Relaxed point defects in Ag4Hg3Sn2Se9 (P1)

Each is one defect in a periodic cell, named by the atoms that it adds and removes. Nearby atoms may have rearranged, and its site needn't be the most stable one. Unless it was free, the lattice is the bulk crystal's, which may come from another functional.

One Hg vacancy (Ag16Hg11Se36Sn8), relaxed in r2SCAN+rVV10:
71
Lattice="-7.3973 0.262 -10.4929 -11.1644 -6.4598 0.0323 -14.5755 12.8166 -10.9184" pbc="T T T"
Hg -28.093 7.128 -18.486
Ag -20.494 11.103 -17.862
Ag -24.707 4.514 -17.786
Se -27.347 4.61 -17.482
Hg -17.238 8.609 -17.358
Hg -24.984 8.71 -17.285
Se -23.133 10.551 -17.327
Se -23.298 6.609 -16.937
Se -19.715 8.901 -16.681
Hg -26.655 5.299 -15.215
Hg -19.122 5.331 -14.99
Sn -23.19 6.471 -14.393
Sn -15.76 6.601 -14.185
Ag -19.431 8.742 -13.983
Se -18.148 11.073 -14.025
Ag -23.325 2.304 -13.813
Ag -15.974 2.437 -13.795
Se -21.734 4.492 -13.794
Se -14.401 4.574 -13.58
Se -22.087 8.671 -13.506
Se -14.769 8.833 -13.274
Se -18.559 2.426 -13.247
Se -25.507 6.356 -13.244
Se -21.975 0.122 -13.093
Se -18.115 6.629 -13.099
Ag -18.374 10.341 -11.56
Ag -22.274 3.749 -11.377
Ag -18.802 -2.399 -11.211
Ag -14.839 3.837 -11.159
Sn -18.533 2.126 -10.609
Sn -14.791 8.517 -10.648
Sn -15.046 -4.071 -10.458
Se -21.141 6.178 -10.381
Sn -11.143 2.191 -10.299
Ag -11.005 6.305 -10.31
Ag -18.474 6.361 -10.335
Se -17.422 -0.119 -10.118
Se -13.669 6.25 -10.143
Ag -7.416 0.17 -9.971
Se -13.317 10.487 -10.011
Ag -14.723 -0.05 -9.933
Se -17.154 4.131 -9.94
Se -17.213 8.614 -9.869
Se -10.02 -0.037 -9.767
Se -20.94 2.115 -9.793
Se -13.429 -2.284 -9.692
Se -17.417 -4.003 -9.604
Se -9.673 4.155 -9.591
Se -13.569 2.251 -9.536
Hg -13.133 6.74 -7.661
Hg -16.735 0.123 -7.58
Ag -7.919 3.792 -7.521
Ag -13.614 -1.749 -7.058
Hg -9.854 -0.054 -7.077
Se -11.944 4.327 -6.847
Se -16.252 -2.317 -6.74
Hg -14.067 3.014 -6.636
Se -8.384 6.287 -6.25
Se -12.355 0.385 -6.21
Se -5.737 0.724 -5.995
Se -16.313 2.136 -6.041
Se -7.958 1.652 -5.941
Se -12.879 -4.07 -5.766
Hg -15.634 -1.436 -4.504
Hg -8.339 -1.519 -4.011
Sn -12.242 -0.01 -3.691
Sn -5.119 0.229 -3.422
Se -10.979 -2.14 -3.177
Ag -12.459 -4.413 -3.036
Se -3.854 2.303 -2.429
Se -7.365 0.018 -2.23

One Se vacancy (Ag12Hg9Se26Sn6), loosely relaxed in r2SCAN+rVV10:
53
Lattice="-3.8082 -6.0152 -10.2802 10.9658 -6.186 0.303 -0.1986 -12.6458 0.3353" pbc="T T T"
Sn -0.333 -16.581 -9.929
Sn 3.412 -10.266 -9.886
Ag 3.409 -18.822 -9.654
Sn 7.028 -16.507 -9.715
Se -2.878 -12.562 -9.461
Ag -0.257 -12.479 -9.508
Ag 7.113 -12.245 -9.518
Se 0.747 -18.855 -9.366
Se -2.552 -8.296 -9.396
Se 1.125 -14.652 -9.183
Se 0.96 -10.166 -9.168
Se -2.752 -16.461 -9.126
Se 4.576 -16.513 -8.991
Se 4.549 -12.348 -8.984
Se 4.628 -20.949 -8.797
Hg 1.195 -18.421 -6.868
Ag -2.212 -8.19 -6.783
Ag 1.078 -14.522 -6.551
Hg 8.229 -18.559 -6.501
Hg 5 -11.573 -6.266
Hg 0.693 -10.11 -6.326
Ag 5.141 -8.72 -6.327
Hg 4.296 -16.201 -6.241
Se -1.609 -14.733 -6.166
Se 2.473 -8.193 -6.217
Se 5.983 -14.228 -6.103
Hg 7.561 -10.13 -6.057
Se -1.405 -5.852 -5.948
Se 2.287 -12.321 -5.739
Se -1.691 -10.38 -5.489
Se 5.641 -18.73 -5.424
Se 1.989 -16.633 -5.237
Hg -1.163 -14.042 -3.805
Hg 2.624 -7.547 -3.802
Hg 6.293 -13.814 -3.653
Ag 5.839 -10.231 -3.743
Sn -1.292 -6.101 -3.407
Sn 2.331 -12.524 -3.182
Sn 5.915 -18.797 -2.887
Ag 2.474 -4.171 -2.877
Se 0.027 -8.177 -2.82
Se 3.74 -14.545 -2.601
Se 7.388 -8.264 -2.631
Ag 9.68 -16.726 -2.532
Se -0.135 -3.994 -2.366
Se 3.482 -10.342 -2.33
Se 7.317 -12.12 -2.065
Se 0.028 -12.661 -2.018
Se 3.835 -6.224 -1.999
Se 7.053 -16.644 -1.908
Ag 3.478 -2.509 -0.5
Ag 10.572 -15.014 -0.071
Ag 7.382 -8.467 -0.065

One Se vacancy (Ag12Hg9Se26Sn6, charge -1, atomic moments summing to 0.7 μB), relaxed in r2SCAN+rVV10:
53
Lattice="-3.8082 -6.0152 -10.2802 10.9658 -6.186 0.303 -0.1986 -12.6458 0.3353" pbc="T T T"
Sn 3.39 -10.212 -9.954
Sn -0.442 -16.613 -9.81
Se -2.672 -8.401 -9.669
Ag -0.269 -12.486 -9.578
Ag 3.311 -18.625 -9.451
Se -2.891 -12.45 -9.498
Ag 7.084 -12.306 -9.53
Se 4.451 -12.463 -9.384
Se 1.076 -14.672 -9.214
Se 0.949 -10.172 -9.177
Se 0.701 -18.786 -9.128
Se -2.884 -16.503 -9.1
Se 4.629 -20.858 -9.035
Se 4.612 -16.486 -8.777
Ag -2.282 -8.687 -7.164
Hg 4.881 -12.091 -6.817
Hg 0.903 -6.04 -6.797
Hg 7.843 -18.199 -6.645
Ag 1.083 -14.618 -6.599
Ag 5.02 -20.806 -6.46
Se -1.667 -14.4 -6.394
Hg 0.669 -10.02 -6.357
Se 5.909 -14.586 -6.161
Se 2.459 -8.143 -6.227
Hg 8.249 -10.21 -6.134
Hg 3.767 -15.922 -5.771
Se -1.603 -6.329 -5.845
Se 2.218 -12.317 -5.71
Se 5.48 -18.432 -5.372
Se -1.658 -10.448 -5.379
Se 5.768 -10.215 -5.326
Se 1.473 -16.617 -4.911
Hg -0.979 -13.72 -4.116
Hg 6.591 -13.799 -3.877
Hg 2.5 -7.729 -3.723
Sn 2.436 -12.488 -3.181
Sn 6.187 -6.226 -3.221
Sn -1.036 -5.733 -3.223
Se -0.037 -8.144 -2.898
Ag 2.929 -16.716 -2.697
Se 7.659 -8.209 -2.679
Ag 6.128 -10.431 -2.618
Se 4.003 -14.345 -2.471
Ag 9.712 -16.727 -2.319
Se 3.455 -10.313 -2.164
Se 0.112 -12.745 -2.06
Se 7.034 -16.631 -1.969
Se 3.887 -6.325 -2.047
Se 7.521 -12.531 -1.918
Ag -0.178 -8.68 -0.399
Ag 7.242 -8.934 -0.234
Ag 3.349 -15.017 -0.075
Sn 10.6 -10.563 0.064

Pd in place of one Ag atom (Ag11Hg9PdSe27Sn6, charge +1), loosely relaxed in r2SCAN+rVV10:
54
Lattice="-3.8082 -6.0152 -10.2802 10.9658 -6.186 0.303 -0.1986 -12.6458 0.3353" pbc="T T T"
Sn 3.329 -10.258 -9.954
Sn -0.478 -16.647 -9.788
Sn 6.958 -16.483 -9.791
Se -2.942 -12.564 -9.582
Ag -0.317 -12.382 -9.632
Ag 3.387 -18.763 -9.546
Ag 7.142 -12.323 -9.527
Se 4.496 -12.473 -9.405
Se -2.52 -8.356 -9.448
Se 0.705 -18.845 -9.269
Se 0.962 -14.623 -9.147
Se 0.951 -10.166 -9.094
Se -2.876 -16.527 -8.951
Se 4.515 -16.402 -9.02
Se 4.629 -20.981 -8.887
Hg -2.445 -12.303 -7.045
Hg 1.161 -18.21 -6.815
Hg 4.14 -12.733 -6.778
Ag -2.324 -8.209 -6.841
Ag 5.199 -8.741 -6.691
Ag 1.334 -14.351 -6.548
Se 2.416 -8.064 -6.377
Hg 4.55 -16.725 -6.279
Se -1.456 -14.718 -6.28
Se 5.977 -14.414 -6.078
Hg 0.321 -9.415 -6.14
Se -1.275 -6.001 -5.852
Hg 7.94 -10.152 -5.787
Se 1.947 -11.971 -5.623
Se 5.868 -18.887 -5.491
Se -1.847 -10.406 -5.403
Se 2.166 -16.467 -5.269
Se 5.574 -10.514 -4.868
Hg -0.767 -13.964 -4.029
Hg 2.842 -7.408 -4.012
Hg 6.37 -13.671 -3.718
Sn -1.203 -6.231 -3.291
Sn 2.386 -12.492 -3.119
Sn 6.031 -18.758 -2.94
Ag 2.519 -4.129 -2.939
Se 0.234 -8.252 -2.794
Ag -1.21 -10.518 -2.723
Se 7.558 -8.266 -2.728
Se 3.834 -14.472 -2.593
Pd 5.547 -9.558 -2.639
Se -0.106 -4.025 -2.434
Se 3.229 -10.218 -2.122
Se 3.928 -6.185 -2.089
Se 7.085 -16.589 -1.96
Se 0.058 -12.716 -2.002
Se 7.443 -12.277 -1.917
Ag 3.547 -2.568 -0.522
Ag -0.328 -8.918 -0.37
Ag 6.895 -8.512 -0.294

Pd in place of one Ag atom (Ag11Hg9PdSe27Sn6, charge +3), relaxed in r2SCAN+rVV10:
54
Lattice="-3.8082 -6.0152 -10.2802 10.9658 -6.186 0.303 -0.1986 -12.6458 0.3353" pbc="T T T"
Sn -0.342 -16.647 -9.875
Sn 3.413 -10.293 -9.91
Sn 6.992 -16.435 -9.754
Ag 3.497 -18.769 -9.623
Ag -0.311 -12.544 -9.647
Se -2.903 -12.487 -9.454
Ag 7.121 -12.296 -9.457
Se 0.845 -18.827 -9.256
Se 0.913 -10.212 -9.298
Se -2.519 -8.293 -9.328
Se 1.106 -14.651 -9.222
Se 4.517 -12.478 -9.209
Se -2.809 -16.467 -9.126
Se 4.513 -16.364 -9.094
Se 4.635 -20.94 -8.837
Ag -2.215 -8.432 -6.757
Hg 0.57 -10.16 -6.662
Hg 1.081 -18.586 -6.638
Ag 1.173 -14.473 -6.627
Hg 8.185 -18.499 -6.531
Hg 4.714 -12.33 -6.455
Hg 4.119 -16.201 -6.443
Hg 8.138 -10.345 -6.374
Se 2.42 -8.256 -6.286
Ag 4.847 -20.653 -6.246
Se -1.478 -14.581 -6.246
Se 6.094 -14.489 -5.963
Se -1.297 -6.156 -5.858
Se 2.175 -12.263 -5.654
Se 5.684 -18.363 -5.465
Se -1.583 -10.496 -5.357
Se 1.902 -16.567 -5.256
Se 5.786 -10.097 -5.257
Hg -0.816 -13.917 -3.95
Hg 2.617 -7.659 -3.862
Hg 6.299 -13.921 -3.522
Sn -1.295 -6.154 -3.269
Sn 2.403 -12.535 -3.11
Sn 5.898 -18.713 -2.937
Ag 2.481 -4.171 -2.95
Pd 5.953 -9.862 -2.814
Se 0.062 -8.256 -2.794
Se 7.594 -8.135 -2.822
Se 3.743 -14.61 -2.567
Ag 9.713 -16.737 -2.381
Se -0.134 -3.99 -2.395
Se 3.538 -10.339 -2.239
Se 3.803 -6.259 -2.1
Se 7.297 -12.17 -1.984
Se 7.067 -16.604 -1.899
Se 0.094 -12.684 -1.942
Ag 7.076 -8.476 -0.38
Ag 3.32 -14.926 -0.081
Ag 10.586 -14.852 -0.026

Pd in place of one Ag atom (Ag11Hg9PdSe27Sn6, charge -1), loosely relaxed in r2SCAN+rVV10:
54
Lattice="-3.8082 -6.0152 -10.2802 10.9658 -6.186 0.303 -0.1986 -12.6458 0.3353" pbc="T T T"
Sn 3.314 -10.217 -9.969
Sn -0.442 -16.563 -9.806
Sn 6.972 -16.441 -9.724
Se 4.52 -12.473 -9.624
Ag -0.281 -12.394 -9.599
Pd 6.978 -12.197 -9.567
Se -2.914 -12.519 -9.462
Se -2.663 -8.129 -9.481
Ag 3.312 -18.674 -9.375
Se 0.681 -18.798 -9.274
Se 1.038 -14.592 -9.179
Se 0.857 -10.084 -9.182
Se 4.615 -20.895 -9.016
Se -2.853 -16.591 -8.965
Se 4.528 -16.408 -8.951
Hg 5.197 -12.098 -7.142
Ag -2.059 -8.398 -6.987
Hg 0.883 -18.601 -6.658
Ag 1.402 -14.5 -6.59
Hg 8.14 -18.391 -6.543
Ag 4.912 -20.887 -6.417
Hg 0.708 -10.294 -6.303
Se 2.357 -8.216 -6.295
Se -1.342 -14.393 -6.165
Se 6.069 -14.521 -6.128
Hg 8.129 -9.828 -6.065
Hg 4.055 -16.07 -6.005
Se -1.481 -6.054 -5.848
Se 2.44 -12.26 -5.732
Se 5.592 -18.527 -5.477
Se -1.671 -10.374 -5.373
Se 5.755 -10.349 -5.348
Se 1.765 -16.666 -5.15
Hg 2.735 -7.62 -3.906
Hg -0.968 -13.757 -3.763
Hg 6.388 -13.831 -3.76
Sn -1.172 -6.248 -3.315
Sn 2.338 -12.47 -3.171
Sn 5.936 -18.765 -2.956
Se 0.186 -8.302 -2.768
Se 7.546 -8.155 -2.776
Ag 2.513 -4.088 -2.815
Se 3.803 -14.476 -2.62
Ag 6.072 -10.438 -2.643
Ag 9.705 -16.826 -2.394
Se -0.154 -4.03 -2.377
Se 3.442 -10.29 -2.162
Se 3.854 -6.243 -2.086
Se 7.027 -16.59 -2.001
Se 7.474 -12.54 -1.867
Se 0.135 -12.664 -1.732
Ag -0.211 -8.867 -0.298
Ag 7.043 -8.809 -0.342
Ag 3.2 -15.031 -0.182

Pd in place of one Ag atom (Ag11Hg9PdSe27Sn6, atomic moments summing to 0.8 μB), loosely relaxed in r2SCAN+rVV10:
54
Lattice="-3.8082 -6.0152 -10.2802 10.9658 -6.186 0.303 -0.1986 -12.6458 0.3353" pbc="T T T"
Sn 3.401 -10.178 -9.923
Sn -0.484 -16.566 -9.829
Sn 6.897 -16.506 -9.749
Ag -0.248 -12.39 -9.645
Ag 7.1 -12.346 -9.554
Se -2.893 -12.583 -9.536
Ag 3.322 -18.687 -9.367
Se 4.47 -12.431 -9.365
Se -2.541 -8.373 -9.447
Se 0.675 -18.771 -9.241
Se 1.032 -14.612 -9.238
Se -2.942 -16.459 -9.1
Se 0.952 -10.126 -9.143
Se 4.708 -20.852 -8.994
Se 4.492 -16.4 -8.909
Hg -2.633 -12.348 -6.873
Ag -2.241 -8.368 -6.876
Ag 1.424 -14.662 -6.683
Hg 4.62 -12.227 -6.732
Hg 0.783 -18.55 -6.603
Ag 4.96 -20.877 -6.413
Hg 0.627 -9.967 -6.26
Se 2.399 -8.108 -6.3
Se -1.38 -14.621 -6.217
Hg 7.863 -9.893 -6.237
Se 5.969 -14.473 -6.091
Hg 4.168 -16.328 -5.936
Se -1.575 -6.014 -5.895
Se 2.056 -12.301 -5.663
Se 5.737 -18.554 -5.453
Se -1.7 -10.419 -5.362
Se 5.575 -10.311 -5.248
Se 1.814 -16.68 -5.101
Hg 2.721 -7.57 -3.885
Hg -1.015 -13.967 -3.829
Hg 6.374 -13.829 -3.715
Sn -1.231 -6.197 -3.36
Sn 2.36 -12.469 -3.132
Sn 5.999 -18.728 -2.915
Se 7.566 -8.138 -2.753
Ag 2.508 -4.102 -2.762
Ag -1.199 -10.38 -2.694
Se 3.772 -14.487 -2.623
Ag 6.103 -10.414 -2.595
Se 0.238 -8.148 -2.636
Se -0.171 -4.006 -2.388
Se 3.423 -10.281 -2.171
Se 3.903 -6.216 -2.085
Se 0.055 -12.595 -1.98
Se 7.075 -16.546 -1.935
Se 7.461 -12.534 -1.834
Ag 7.146 -8.691 -0.284
Pd -0.153 -8.589 -0.268
Ag 3.401 -15.015 -0.138

Pd in place of one Ag atom (Ag11Hg9PdSe27Sn6, charge +2, atomic moments summing to 0.8 μB), loosely relaxed in r2SCAN+rVV10:
54
Lattice="-3.8082 -6.0152 -10.2802 10.9658 -6.186 0.303 -0.1986 -12.6458 0.3353" pbc="T T T"
Sn 3.438 -10.208 -9.954
Pd -3.573 -6.05 -10.045
Sn -0.455 -16.571 -9.855
Sn 6.878 -16.54 -9.799
Ag -0.254 -12.424 -9.58
Se -2.655 -8.285 -9.585
Se -2.862 -12.497 -9.453
Ag 3.227 -18.692 -9.373
Se 4.822 -12.325 -9.379
Se 0.637 -18.798 -9.243
Se 1.046 -14.604 -9.17
Se 0.989 -10.172 -9.167
Se -2.947 -16.434 -9.117
Se 4.648 -20.814 -9.02
Se 4.468 -16.403 -8.968
Ag -2.359 -8.317 -7.002
Hg -2.704 -12.364 -6.807
Hg 4.661 -12.233 -6.736
Hg 0.893 -18.585 -6.624
Ag 1.328 -14.592 -6.605
Ag 4.974 -20.917 -6.473
Hg 0.608 -10.023 -6.301
Se 2.424 -8.188 -6.345
Hg 8.03 -10.028 -6.224
Hg 4.22 -16.424 -6.112
Se -1.368 -14.571 -6.121
Se 5.963 -14.482 -6.078
Se -1.481 -6.076 -5.936
Se 2.132 -12.297 -5.663
Se -1.751 -10.337 -5.47
Se 5.73 -18.625 -5.427
Se 5.68 -10.291 -5.302
Se 1.88 -16.665 -5.167
Hg 2.784 -7.508 -3.98
Hg -1.137 -14.082 -3.652
Hg 6.273 -13.825 -3.693
Sn -1.272 -6.23 -3.382
Sn 2.381 -12.485 -3.103
Sn 5.946 -18.734 -2.872
Se 0.195 -8.215 -2.88
Ag 2.51 -4.14 -2.833
Se 3.747 -14.534 -2.572
Ag 6.095 -10.429 -2.649
Se 7.494 -8.148 -2.624
Ag 9.657 -16.605 -2.503
Se -0.18 -4.056 -2.43
Se 3.426 -10.285 -2.178
Se 3.841 -6.26 -2.062
Se 7.034 -16.563 -1.948
Se 0.035 -12.523 -1.939
Se 7.424 -12.536 -1.851
Ag -0.247 -8.622 -0.413
Ag 3.539 -2.436 -0.424
Ag 7.194 -8.43 -0.108
